Relaxed structures from a DFT study of these cases:
- tetrakis(dimethylamido)hafnium adsorbed on a full inhibitor layer of 1,3-dimethylimidazol-2-ylidene (bound by IMe → C5H7N2* + ½ H2; 3.4 per nm²) on bare Cu(111)
- the reaction Hf(NMe2)4 → C8H23HfN4* + H* (by C-H scission; Hf(NMe2)4 = tetrakis(dimethylamido)hafnium) at a full inhibitor layer of 1,3-dimethylimidazol-2-ylidene (bound by IMe → C5H7N2* + ½ H2; 3.4 per nm²) on bare Cu(111)
- the reaction Hf(NMe2)4 → Hf(NMe2)3* + NMe2* (Hf(NMe2)4 = tetrakis(dimethylamido)hafnium) at a full inhibitor layer of 1,3-dimethylimidazol-2-ylidene (bound by IMe → C5H7N2* + ½ H2; 3.4 per nm²) on bare Cu(111)
- tetrakis(dimethylamido)hafnium adsorbed on a full inhibitor layer of 1,3-dimethylimidazol-2-ylidene (bound by IMe → C5H7N2* + ½ H2; 3.4 per nm²), less one molecule per cell, on bare Cu(111)
- the reaction Hf(NMe2)4 → C8H23HfN4* + H* (by C-H scission; Hf(NMe2)4 = tetrakis(dimethylamido)hafnium) at a full inhibitor layer of 1,3-dimethylimidazol-2-ylidene (bound by IMe → C5H7N2* + ½ H2; 3.4 per nm²), less one molecule per cell, on bare Cu(111)
- the reaction Hf(NMe2)4 → Hf(NMe2)3* + NMe2* (Hf(NMe2)4 = tetrakis(dimethylamido)hafnium) at a full inhibitor layer of 1,3-dimethylimidazol-2-ylidene (bound by IMe → C5H7N2* + ½ H2; 3.4 per nm²), less one molecule per cell, on bare Cu(111)

They can include metastable forms and reference structures, such as a clean host or a free molecule. Learned potentials proposed many of the starting structures, and made any amorphous part.

A slab (C33Cu108H59HfN14), relaxed in r2SCAN+rVV10 with the first 54 atoms held:
215
Lattice="13.0813 0 0 -6.5407 11.3288 0 0 0 30" pbc="T T F"
Cu 2.907 0 6
Cu 7.267 0 6
Cu 11.628 0 6
Cu 0.727 1.259 6
Cu 5.087 1.259 6
Cu 9.448 1.259 6
Cu -1.454 2.518 6
Cu 2.907 2.518 6
Cu 7.267 2.518 6
Cu 0.727 3.776 6
Cu 5.087 3.776 6
Cu 9.448 3.776 6
Cu -1.454 5.035 6
Cu 2.907 5.035 6
Cu 7.267 5.035 6
Cu -3.634 6.294 6
Cu 0.727 6.294 6
Cu 5.087 6.294 6
Cu -1.454 7.553 6
Cu 2.907 7.553 6
Cu 7.267 7.553 6
Cu -3.634 8.811 6
Cu 0.727 8.811 6
Cu 5.087 8.811 6
Cu -5.814 10.07 6
Cu -1.453 10.07 6
Cu 2.907 10.07 6
Cu 1.454 0 8.056
Cu 5.814 0 8.056
Cu 10.174 0 8.056
Cu -0.727 1.259 8.056
Cu 3.634 1.259 8.056
Cu 7.994 1.259 8.056
Cu 1.454 2.518 8.056
Cu 5.814 2.518 8.056
Cu 10.174 2.518 8.056
Cu -0.727 3.776 8.056
Cu 3.634 3.776 8.056
Cu 7.994 3.776 8.056
Cu -2.907 5.035 8.056
Cu 1.454 5.035 8.056
Cu 5.814 5.035 8.056
Cu -0.727 6.294 8.056
Cu 3.634 6.294 8.056
Cu 7.994 6.294 8.056
Cu -2.907 7.553 8.056
Cu 1.454 7.553 8.056
Cu 5.814 7.553 8.056
Cu -5.087 8.811 8.056
Cu -0.727 8.811 8.056
Cu 3.634 8.811 8.056
Cu -2.907 10.07 8.056
Cu 1.454 10.07 8.056
Cu 5.814 10.07 8.056
Cu 13.071 0.011 10.094
Cu 2.135 1.239 10.1
Cu 6.546 1.241 10.075
Cu 10.882 1.24 10.086
Cu 4.364 2.527 10.114
Cu 8.721 2.48 10.095
Cu 2.152 3.766 10.11
Cu 6.505 3.768 10.124
Cu 10.891 3.755 10.073
Cu 0.001 5.004 10.084
Cu 8.707 5.06 10.13
Cu -2.203 6.273 10.098
Cu 2.176 6.274 10.068
Cu 6.533 6.282 10.079
Cu 4.361 7.513 10.105
Cu 0.006 7.564 10.097
Cu -2.19 8.797 10.084
Cu 6.526 8.795 10.051
Cu -4.36 10.042 10.073
Cu 0.015 10.055 10.13
Cu 4.316 10.05 10.091
Cu -2.183 11.314 10.063
Cu 0.012 2.499 10.155
Cu 4.38 5.018 10.166
Cu -4.332 7.541 10.153
Cu 2.149 8.825 10.192
Cu 2.177 11.317 10.215
Cu 7.244 10.029 12.032
Cu 2.89 0.007 12.063
Cu 5.06 1.212 12.075
Cu 2.86 2.474 12.068
Cu 7.261 2.537 12.074
Cu 11.603 2.52 12.083
Cu 9.43 3.792 12.071
Cu -1.463 5.009 12.073
Cu 2.897 5.016 12.113
Cu 7.241 5.026 12.121
Cu 0.737 6.269 12.057
Cu -1.464 7.505 12.06
Cu 2.91 7.475 12.081
Cu 7.275 7.578 12.062
Cu 5.092 8.789 12.07
Cu -1.486 10.046 12.07
Cu 5.076 11.294 12.065
Cu 7.219 0.039 12.198
Cu -3.629 8.876 12.23
Cu 0.69 1.168 12.337
Cu 9.492 1.292 12.25
Cu 0.708 3.771 12.281
Cu 5.155 6.306 12.262
Cu 0.655 8.765 12.347
Cu 2.939 9.992 12.319
Cu 5.016 3.674 12.365
Cu -3.62 6.292 12.357
C 6.699 0.259 14.107
C 6.064 6.032 14.098
C 9.922 1.354 14.204
H 7.109 5.693 14.165
C -3.31 9.131 14.188
C 0.161 9.079 14.234
H 7.105 9.93 14.222
C 3.19 10.186 14.244
H 5.762 0.791 14.312
C 0.395 1.269 14.271
H 3.354 1.699 14.28
C 0.519 3.774 14.266
C 4.787 3.931 14.298
C -3.565 6.642 14.286
H 2.415 7.584 14.325
H 10.119 4.021 14.437
H 0.532 6.45 14.361
H -2.297 9.463 14.431
H 10.863 1.83 14.497
H 7.487 0.847 14.579
H 9.117 1.954 14.638
H -0.329 4.389 14.576
H 6.053 6.988 14.632
H -3.981 9.871 14.629
H 1.426 4.216 14.701
H 4.092 7.452 14.844
N 0.073 10.31 14.814
N 9.877 0.055 14.872
N 0.321 2.472 14.9
H 8.411 3.992 14.896
N 5.266 5.077 14.855
N -3.519 7.864 14.889
H -1.109 6.433 15.018
C 3.116 7.846 15.122
H 5.588 9.944 15.123
C 9.404 4.331 15.205
C -0.09 6.78 15.198
C 6.633 10.251 15.154
N 0.198 0.36 15.283
C 3.56 1.987 15.316
N 4.156 3.304 15.34
N 9.448 5.766 15.336
N -0.045 8.22 15.281
N 3.167 9.281 15.272
H 4.235 1.25 15.762
H 2.628 1.999 15.88
H 7.136 9.772 15.998
H 0.293 6.353 16.126
H 2.785 7.399 16.061
C 0.076 2.324 16.247
H 9.667 3.877 16.161
C 4.928 5.175 16.184
C -0.159 10.217 16.165
C 3.393 11.23 16.24
C -3.588 7.749 16.259
C -0.002 0.993 16.49
C 4.218 4.06 16.491
C -3.664 6.425 16.545
C -0.241 8.898 16.464
C 3.292 9.904 16.494
H 7.933 1.989 16.595
H 6.172 2.138 16.585
H 5.225 6.016 16.788
H -0.209 11.092 16.792
H 10.048 0.745 16.898
H -0.01 3.173 16.904
H -3.553 8.611 16.901
C 7.073 2.412 17.134
H 7.161 3.508 17.092
H -3.702 11.24 17.141
H -0.184 0.442 17.398
H 3.774 3.727 17.414
H -0.425 8.386 17.394
H 3.281 9.353 17.42
H 9.349 5.9 17.483
H -2.42 10.274 17.875
C -3.232 10.969 18.099
H 2.227 2.083 18.226
N 7.022 1.931 18.495
H -3.993 10.431 18.69
N 3.809 0.801 18.807
H 9.127 1.864 18.767
C 2.739 1.724 19.13
H 1.141 8.951 19.123
C 8.223 2.296 19.223
H 8.362 3.389 19.256
H 1.794 10.586 19.256
Hf 5.673 0.929 19.638
H 3.123 2.591 19.674
H 1.971 1.251 19.764
C 1.165 9.849 19.76
H -1.183 8.527 19.97
N -0.158 10.384 19.981
H 8.182 1.946 20.262
H 5.587 3.778 20.397
C -1.046 9.422 20.598
H 1.652 9.564 20.706
H -2.041 9.857 20.758
N 5.493 1.935 21.403
C 5.471 3.382 21.413
H -0.672 9.081 21.575
H 4.526 3.777 21.818
H 6.286 3.801 22.023
H 5.424 0.29 22.702
C 5.383 1.382 22.733
H 4.438 1.669 23.221
H 6.2 1.725 23.387

A slab (C33Cu108H59HfN14), relaxed in r2SCAN+rVV10 with the first 54 atoms held:
215
Lattice="13.0813 0 0 -6.5407 11.3288 0 0 0 30" pbc="T T F"
Cu 2.907 0 6
Cu 7.267 0 6
Cu 11.628 0 6
Cu 0.727 1.259 6
Cu 5.087 1.259 6
Cu 9.448 1.259 6
Cu -1.454 2.518 6
Cu 2.907 2.518 6
Cu 7.267 2.518 6
Cu 0.727 3.776 6
Cu 5.087 3.776 6
Cu 9.448 3.776 6
Cu -1.454 5.035 6
Cu 2.907 5.035 6
Cu 7.267 5.035 6
Cu -3.634 6.294 6
Cu 0.727 6.294 6
Cu 5.087 6.294 6
Cu -1.454 7.553 6
Cu 2.907 7.553 6
Cu 7.267 7.553 6
Cu -3.634 8.811 6
Cu 0.727 8.811 6
Cu 5.087 8.811 6
Cu -5.814 10.07 6
Cu -1.453 10.07 6
Cu 2.907 10.07 6
Cu 1.454 0 8.056
Cu 5.814 0 8.056
Cu 10.174 0 8.056
Cu -0.727 1.259 8.056
Cu 3.634 1.259 8.056
Cu 7.994 1.259 8.056
Cu 1.454 2.518 8.056
Cu 5.814 2.518 8.056
Cu 10.174 2.518 8.056
Cu -0.727 3.776 8.056
Cu 3.634 3.776 8.056
Cu 7.994 3.776 8.056
Cu -2.907 5.035 8.056
Cu 1.454 5.035 8.056
Cu 5.814 5.035 8.056
Cu -0.727 6.294 8.056
Cu 3.634 6.294 8.056
Cu 7.994 6.294 8.056
Cu -2.907 7.553 8.056
Cu 1.454 7.553 8.056
Cu 5.814 7.553 8.056
Cu -5.087 8.811 8.056
Cu -0.727 8.811 8.056
Cu 3.634 8.811 8.056
Cu -2.907 10.07 8.056
Cu 1.454 10.07 8.056
Cu 5.814 10.07 8.056
Cu 13.072 0.01 10.093
Cu 2.135 1.239 10.099
Cu 6.546 1.24 10.075
Cu 10.883 1.239 10.084
Cu 4.363 2.527 10.113
Cu 8.721 2.48 10.094
Cu 2.152 3.766 10.108
Cu 6.505 3.767 10.124
Cu 10.891 3.754 10.072
Cu 0.002 5.004 10.084
Cu 8.706 5.059 10.129
Cu -2.203 6.273 10.097
Cu 2.176 6.274 10.068
Cu 6.532 6.281 10.08
Cu 4.362 7.512 10.106
Cu 0.006 7.564 10.098
Cu -2.19 8.796 10.084
Cu 6.526 8.793 10.051
Cu -4.361 10.041 10.072
Cu 4.316 10.049 10.092
Cu 0.016 10.055 10.13
Cu -2.182 11.312 10.062
Cu 0.012 2.499 10.156
Cu 4.38 5.018 10.167
Cu -4.332 7.54 10.152
Cu 2.15 8.825 10.193
Cu 2.177 11.316 10.214
Cu 7.244 10.027 12.031
Cu 2.891 0.006 12.061
Cu 5.059 1.21 12.073
Cu 2.859 2.474 12.068
Cu 7.261 2.536 12.073
Cu 11.603 2.52 12.083
Cu 9.429 3.792 12.069
Cu -1.464 5.009 12.071
Cu 2.896 5.015 12.111
Cu 7.241 5.024 12.12
Cu 0.736 6.27 12.06
Cu -1.464 7.505 12.059
Cu 2.911 7.474 12.082
Cu 7.274 7.576 12.061
Cu 5.093 8.787 12.071
Cu -1.485 10.045 12.069
Cu 5.076 11.294 12.064
Cu 7.221 0.041 12.197
Cu 9.494 1.291 12.246
Cu -3.63 8.876 12.228
Cu 0.691 1.167 12.335
Cu 0.707 3.771 12.28
Cu 5.154 6.303 12.269
Cu 0.656 8.767 12.346
Cu 2.94 9.99 12.321
Cu 5.015 3.671 12.366
Cu -3.621 6.292 12.354
C 6.711 0.267 14.109
C 6.049 6.026 14.107
C 9.939 1.358 14.197
H 7.095 5.689 14.169
C -3.316 9.136 14.186
C 0.159 9.087 14.232
H 7.067 9.928 14.205
C 3.194 10.191 14.246
H 5.781 0.81 14.315
C 0.398 1.265 14.268
H 3.383 1.664 14.281
C 0.535 3.771 14.267
C 4.786 3.915 14.301
C -3.56 6.646 14.281
H 2.432 7.596 14.316
H 10.139 4.035 14.419
H 0.562 6.454 14.383
H -2.304 9.472 14.429
H 10.881 1.834 14.487
H 7.506 0.844 14.582
H 9.136 1.961 14.63
H -0.306 4.392 14.585
H 6.036 6.979 14.647
H -3.99 9.874 14.625
H 1.448 4.205 14.696
N 0.072 10.318 14.813
N 9.892 0.061 14.868
N 0.332 2.469 14.899
H 8.438 3.982 14.905
N 5.256 5.064 14.861
H 4.087 7.45 14.899
N -3.52 7.868 14.886
H -1.108 6.443 14.961
C 3.105 7.856 15.138
C 9.432 4.334 15.199
C -0.097 6.787 15.19
H 5.591 9.935 15.172
C 6.634 10.247 15.157
N 0.197 0.357 15.28
C 3.574 1.959 15.318
N 4.159 3.281 15.342
N 9.457 5.769 15.33
N -0.051 8.227 15.277
N 3.164 9.291 15.278
H 4.251 1.231 15.777
H 2.635 1.966 15.871
H 7.175 9.771 15.978
H 9.717 3.883 16.15
H 0.24 6.359 16.135
H 2.735 7.419 16.067
C 0.087 2.321 16.245
C 4.916 5.157 16.19
C -0.168 10.224 16.163
C 3.41 11.243 16.236
C -3.587 7.751 16.255
C 0.002 0.99 16.488
H 6.245 2.276 16.528
C 4.215 4.036 16.494
C -3.658 6.427 16.54
C -0.253 8.904 16.46
C 3.296 9.919 16.498
H 7.988 1.998 16.608
H 5.205 6 16.794
H -0.221 11.098 16.791
H 10.08 0.76 16.887
H 0.01 3.17 16.903
H -3.556 8.612 16.898
C 7.136 2.46 17.127
H 7.304 3.547 17.143
H -3.688 11.194 17.14
H -0.179 0.44 17.396
H 3.774 3.698 17.418
H -0.442 8.393 17.388
H 3.281 9.372 17.426
H 9.354 5.899 17.477
H -2.426 10.255 17.946
C -3.255 10.946 18.12
H 2.166 2.058 18.198
N 6.986 1.925 18.459
H -4.034 10.411 18.691
N 3.745 0.794 18.83
H 9.055 1.574 18.802
C 2.647 1.697 19.117
C 8.195 2.099 19.244
H 1.012 8.94 19.216
H 1.655 10.581 19.17
H 8.468 3.16 19.348
Hf 5.616 0.999 19.621
H 1.862 1.2 19.711
H 2.998 2.561 19.688
C 1.059 9.891 19.77
N -0.261 10.431 20.01
H -1.218 8.55 20.148
H 8.071 1.703 20.265
C -1.103 9.488 20.714
H 1.6 9.69 20.708
H 6.46 3.808 20.776
H -2.109 9.897 20.862
N 5.34 2.117 21.307
C 5.88 3.421 21.616
H -0.701 9.223 21.704
H 5.081 4.148 21.831
H 4.127 0.616 22.143
C 4.549 1.593 22.4
H 6.537 3.398 22.5
H 3.706 2.257 22.644
H 5.142 1.465 23.319

A slab (C33Cu108H59HfN14), relaxed in r2SCAN+rVV10 with the first 54 atoms held:
215
Lattice="13.0813 0 0 -6.5407 11.3288 0 0 0 30" pbc="T T F"
Cu 2.907 0 6
Cu 7.267 0 6
Cu 11.628 0 6
Cu 0.727 1.259 6
Cu 5.087 1.259 6
Cu 9.448 1.259 6
Cu -1.454 2.518 6
Cu 2.907 2.518 6
Cu 7.267 2.518 6
Cu 0.727 3.776 6
Cu 5.087 3.776 6
Cu 9.448 3.776 6
Cu -1.454 5.035 6
Cu 2.907 5.035 6
Cu 7.267 5.035 6
Cu -3.634 6.294 6
Cu 0.727 6.294 6
Cu 5.087 6.294 6
Cu -1.454 7.553 6
Cu 2.907 7.553 6
Cu 7.267 7.553 6
Cu -3.634 8.811 6
Cu 0.727 8.811 6
Cu 5.087 8.811 6
Cu -5.814 10.07 6
Cu -1.453 10.07 6
Cu 2.907 10.07 6
Cu 1.454 0 8.056
Cu 5.814 0 8.056
Cu 10.174 0 8.056
Cu -0.727 1.259 8.056
Cu 3.634 1.259 8.056
Cu 7.994 1.259 8.056
Cu 1.454 2.518 8.056
Cu 5.814 2.518 8.056
Cu 10.174 2.518 8.056
Cu -0.727 3.776 8.056
Cu 3.634 3.776 8.056
Cu 7.994 3.776 8.056
Cu -2.907 5.035 8.056
Cu 1.454 5.035 8.056
Cu 5.814 5.035 8.056
Cu -0.727 6.294 8.056
Cu 3.634 6.294 8.056
Cu 7.994 6.294 8.056
Cu -2.907 7.553 8.056
Cu 1.454 7.553 8.056
Cu 5.814 7.553 8.056
Cu -5.087 8.811 8.056
Cu -0.727 8.811 8.056
Cu 3.634 8.811 8.056
Cu -2.907 10.07 8.056
Cu 1.454 10.07 8.056
Cu 5.814 10.07 8.056
Cu 2.157 1.239 10.05
Cu 6.545 1.229 10.072
Cu -0.031 2.499 10.078
Cu 4.354 2.512 10.067
Cu 8.711 2.483 10.102
Cu 2.18 3.783 10.096
Cu 6.529 3.765 10.076
Cu 10.9 3.75 10.083
Cu -0.025 5.025 10.067
Cu 8.728 5.059 10.097
Cu 2.189 6.246 10.103
Cu 6.53 6.287 10.077
Cu -4.341 7.547 10.132
Cu -0.031 7.534 10.103
Cu 4.365 7.52 10.083
Cu 2.188 8.805 10.094
Cu 6.535 8.803 10.069
Cu -4.354 10.046 10.068
Cu -0.001 10.039 10.081
Cu -2.168 11.316 10.093
Cu 2.195 11.306 10.137
Cu 6.495 11.308 10.105
Cu 10.889 1.245 10.237
Cu 4.357 5.016 10.186
Cu -2.211 6.33 10.202
Cu -2.182 8.804 10.206
Cu 4.329 10.092 10.187
Cu 2.866 2.464 12.039
Cu 9.436 3.774 12.038
Cu 2.894 0.025 12.052
Cu 0.73 1.236 12.065
Cu 5.069 1.282 12.125
Cu 7.235 2.518 12.134
Cu 0.714 3.77 12.063
Cu -1.462 5.044 12.08
Cu 7.254 5.009 12.055
Cu 0.759 6.226 12.085
Cu 2.922 7.463 12.054
Cu 7.256 7.555 12.065
Cu 0.744 8.743 12.079
Cu 5.095 8.775 12.066
Cu 7.268 10.052 12.082
Cu 0.719 11.287 12.075
Cu -1.433 2.563 12.228
Cu 5.069 3.714 12.218
Cu 5.132 6.297 12.222
Cu -3.667 8.869 12.22
Cu -1.414 10.142 12.18
Cu 9.371 1.25 12.263
Cu 2.878 9.955 12.301
Cu 2.921 4.926 12.382
Cu 9.395 6.279 12.366
Cu -1.388 7.552 12.372
Cu 5.138 11.283 12.38
H 5.832 2.468 13.149
C -4.142 9.119 14.148
C -1.032 10.476 14.108
C 8.839 1.223 14.196
C -1.168 2.738 14.187
H 1.61 2.726 14.166
C 3.583 4.516 14.221
C 5.519 6.097 14.165
C 2.455 10.054 14.206
C 11.982 0.24 14.309
H 9.12 3.995 14.253
H 6.496 5.639 14.344
C 8.963 6.609 14.267
H 3.256 7.45 14.337
C -1.061 7.971 14.272
H 5.077 8.988 14.329
H 7.863 1.669 14.424
H -1.504 5.369 14.388
H -5.071 9.662 14.36
H -0.152 11.054 14.404
H -0.298 3.333 14.468
H -1.895 11.039 14.487
H 11.044 3.253 14.598
H -3.345 9.701 14.612
H 9.592 1.836 14.694
H 5.54 7.053 14.685
H 1.528 7.294 14.652
N 4.547 5.25 14.845
N -0.976 9.21 14.837
N 2.32 11.245 14.849
N 12.018 1.467 14.89
N -4.217 7.837 14.853
H 2.759 1.701 15.023
C 2.462 7.696 15.048
C 2.176 2.625 15.095
H 0.096 5.349 15.149
N 3.056 3.757 15.243
C 8.727 4.307 15.225
N 2.383 9.129 15.212
H 7.685 3.978 15.28
C -0.937 5.691 15.266
N 8.818 5.742 15.319
N -0.994 7.127 15.347
C 5.496 9.273 15.298
H 6.504 8.865 15.379
N 5.502 10.711 15.376
H 6.283 2.179 15.784
H 1.494 2.568 15.945
H 9.3 3.844 16.03
H 2.688 7.236 16.012
H 4.877 8.869 16.1
H 4.926 0.986 16.24
C 4.6 4.985 16.192
H -1.375 5.259 16.168
C -4.4 7.732 16.213
C -0.878 9.135 16.209
C 2.19 11.069 16.207
C 12.077 1.378 16.264
C 3.669 4.031 16.442
C 2.236 9.735 16.44
C 5.736 1.636 16.546
C 8.642 6.411 16.51
C -0.88 7.819 16.532
C 12.098 0.06 16.572
H 2.047 0.295 16.8
H 5.302 5.487 16.837
H -4.464 8.602 16.844
H -0.781 10.02 16.816
H 8.617 0.572 16.879
H -1.006 2.255 16.889
H 3.408 3.497 17.342
H 2.158 9.166 17.35
H 8.519 5.892 17.447
H -3.149 10.667 17.441
H -0.817 7.316 17.483
H 5.587 10.877 17.519
H 6.819 3.766 17.709
C -4.055 11.22 17.721
H 7.977 2.434 17.787
N 5.943 1.856 17.864
H -4.772 10.488 18.128
C 7.013 2.791 18.175
H 1.141 2.18 18.259
N 2.786 0.924 18.698
H 0.334 9.246 18.901
C 1.606 1.65 19.104
Hf 4.708 1.054 19.347
H 7.102 2.924 19.255
H -2.028 8.636 19.285
H 0.881 10.877 19.314
H 0.838 0.978 19.518
C 0.229 10.059 19.635
N -1.143 10.51 19.734
H 4.144 3.734 19.753
H 1.851 2.386 19.873
C -2.039 9.417 20.062
H -3.068 9.774 20.157
H 0.603 9.681 20.598
C 4.461 3.578 20.795
N 4.87 2.204 21.007
H 5.282 4.286 20.986
H -1.762 8.939 21.014
H 3.617 3.866 21.439
C 5.326 1.962 22.355
H 5.636 0.922 22.466
H 6.182 2.603 22.616
H 4.537 2.163 23.094

A slab (C33Cu108H59HfN14), relaxed in r2SCAN+rVV10 with the first 54 atoms held:
215
Lattice="13.0813 0 0 -6.5407 11.3288 0 0 0 30" pbc="T T F"
Cu 2.907 0 6
Cu 7.267 0 6
Cu 11.628 0 6
Cu 0.727 1.259 6
Cu 5.087 1.259 6
Cu 9.448 1.259 6
Cu -1.454 2.518 6
Cu 2.907 2.518 6
Cu 7.267 2.518 6
Cu 0.727 3.776 6
Cu 5.087 3.776 6
Cu 9.448 3.776 6
Cu -1.454 5.035 6
Cu 2.907 5.035 6
Cu 7.267 5.035 6
Cu -3.634 6.294 6
Cu 0.727 6.294 6
Cu 5.087 6.294 6
Cu -1.454 7.553 6
Cu 2.907 7.553 6
Cu 7.267 7.553 6
Cu -3.634 8.811 6
Cu 0.727 8.811 6
Cu 5.087 8.811 6
Cu -5.814 10.07 6
Cu -1.453 10.07 6
Cu 2.907 10.07 6
Cu 1.454 0 8.056
Cu 5.814 0 8.056
Cu 10.174 0 8.056
Cu -0.727 1.259 8.056
Cu 3.634 1.259 8.056
Cu 7.994 1.259 8.056
Cu 1.454 2.518 8.056
Cu 5.814 2.518 8.056
Cu 10.174 2.518 8.056
Cu -0.727 3.776 8.056
Cu 3.634 3.776 8.056
Cu 7.994 3.776 8.056
Cu -2.907 5.035 8.056
Cu 1.454 5.035 8.056
Cu 5.814 5.035 8.056
Cu -0.727 6.294 8.056
Cu 3.634 6.294 8.056
Cu 7.994 6.294 8.056
Cu -2.907 7.553 8.056
Cu 1.454 7.553 8.056
Cu 5.814 7.553 8.056
Cu -5.087 8.811 8.056
Cu -0.727 8.811 8.056
Cu 3.634 8.811 8.056
Cu -2.907 10.07 8.056
Cu 1.454 10.07 8.056
Cu 5.814 10.07 8.056
Cu 2.156 1.239 10.053
Cu 6.547 1.226 10.074
Cu -0.03 2.498 10.076
Cu 4.354 2.51 10.068
Cu 8.71 2.487 10.1
Cu 2.178 3.782 10.097
Cu 6.529 3.764 10.081
Cu 10.899 3.752 10.084
Cu -0.025 5.026 10.068
Cu 8.727 5.059 10.099
Cu 2.188 6.247 10.106
Cu 6.532 6.288 10.072
Cu -4.342 7.547 10.128
Cu -0.029 7.537 10.104
Cu 4.361 7.523 10.081
Cu 2.184 8.804 10.098
Cu 6.535 8.803 10.073
Cu -4.357 10.048 10.067
Cu -0.001 10.041 10.09
Cu -2.168 11.314 10.093
Cu 2.192 11.307 10.137
Cu 6.496 11.306 10.107
Cu 10.89 1.244 10.228
Cu 4.355 5.014 10.177
Cu -2.21 6.332 10.199
Cu -2.181 8.807 10.203
Cu 4.328 10.092 10.185
Cu 2.864 2.464 12.041
Cu 9.435 3.777 12.041
Cu 2.895 0.024 12.052
Cu 0.728 1.235 12.066
Cu 5.069 1.277 12.125
Cu 7.237 2.514 12.142
Cu 0.711 3.768 12.066
Cu -1.463 5.046 12.08
Cu 7.25 5.01 12.06
Cu 0.756 6.227 12.086
Cu 2.92 7.465 12.06
Cu 7.258 7.552 12.068
Cu 0.743 8.743 12.095
Cu 5.095 8.775 12.067
Cu 7.271 10.05 12.092
Cu 0.722 11.285 12.095
Cu 9.374 1.255 12.245
Cu -1.433 2.562 12.221
Cu 5.065 3.712 12.218
Cu 5.13 6.296 12.196
Cu -3.666 8.869 12.208
Cu -1.417 10.148 12.196
Cu 2.879 9.958 12.294
Cu 2.918 4.925 12.381
Cu 9.395 6.282 12.359
Cu -1.389 7.558 12.363
Cu 5.135 11.285 12.377
H 5.824 2.461 13.143
C 5.515 6.123 14.132
C -4.153 9.127 14.128
C -1.007 10.486 14.123
C 8.847 1.246 14.172
C -1.143 2.743 14.174
H 1.615 2.747 14.188
H 9.039 4.003 14.235
C 3.616 4.488 14.203
C 2.445 10.074 14.194
C 11.999 0.246 14.301
H 6.522 5.758 14.348
C 8.95 6.617 14.257
C -1.057 7.978 14.26
H 5.036 9.011 14.339
H 7.882 1.704 14.428
H -1.546 5.364 14.376
H 3.213 7.456 14.357
H -5.071 9.681 14.357
H -0.098 11.028 14.402
H -0.286 3.355 14.455
H -1.832 11.079 14.534
H 11.058 3.244 14.582
H 5.435 7.088 14.627
H -3.343 9.704 14.576
H 9.611 1.858 14.653
H 1.484 7.32 14.683
N 4.603 5.209 14.804
N -4.229 7.848 14.835
N -0.979 9.211 14.838
N 2.334 11.271 14.829
N 12.067 1.475 14.875
H 2.725 1.647 15.011
C 2.203 2.604 15.097
H 0.073 5.348 15.1
C 2.423 7.723 15.065
N 3.149 3.688 15.219
C 8.709 4.315 15.23
C -0.958 5.688 15.238
N 2.355 9.159 15.206
N 8.797 5.755 15.308
N -1.014 7.123 15.324
C 5.488 9.283 15.296
H 7.681 3.976 15.38
H 6.483 8.842 15.358
N 5.543 10.721 15.365
H 1.549 2.581 15.97
H 9.333 3.858 15.999
H 2.649 7.279 16.036
C 4.731 4.891 16.133
H -1.374 5.256 16.149
H 4.874 8.905 16.114
C 12.177 1.388 16.247
C -4.418 7.75 16.196
C -0.91 9.123 16.213
C 2.207 11.116 16.191
C 3.819 3.926 16.396
C 2.217 9.782 16.426
H 6.937 1.95 16.527
C 8.62 6.429 16.497
C -0.922 7.804 16.518
C 12.194 0.072 16.556
H 4.469 1.11 16.695
H 5.47 5.362 16.759
H -4.474 8.624 16.823
H -3.024 10.941 16.825
H 8.671 0.619 16.88
H -0.877 2.263 16.874
H -0.864 9.991 16.857
H 3.618 3.368 17.295
H 2.105 9.232 17.344
C 3.885 0.496 17.383
H 8.488 5.908 17.431
H -0.886 7.293 17.464
H 5.705 10.892 17.504
C 6.856 2.289 17.572
H 6.444 3.306 17.625
H 2.978 1.061 17.673
H 9.478 3.482 18.2
N 7.952 2.034 18.444
N 4.682 0.133 18.521
C 8.727 3.137 18.935
H 1.133 8.268 18.954
H -2.884 9.651 18.967
H 8.097 4.013 19.174
Hf 6.533 0.752 19.267
H -0.498 8.891 19.268
H 3.067 9.768 19.342
C -2.621 10.624 19.423
C 0.541 8.945 19.601
N 1.02 10.302 19.558
H -3.567 11.099 19.733
H 9.269 2.863 19.845
H 9.307 0.082 19.925
H 5.273 3.127 20.029
C 2.403 10.381 19.979
H -2.055 10.409 20.338
H 0.594 8.516 20.615
H 2.543 10.024 21.012
N 6.144 1.55 21.107
C 5.436 2.81 21.069
H 4.446 2.75 21.55
H 5.995 3.618 21.568
H 6.887 0.115 22.429
C 6.357 1.07 22.448
H 5.41 0.919 22.99
H 6.957 1.774 23.047
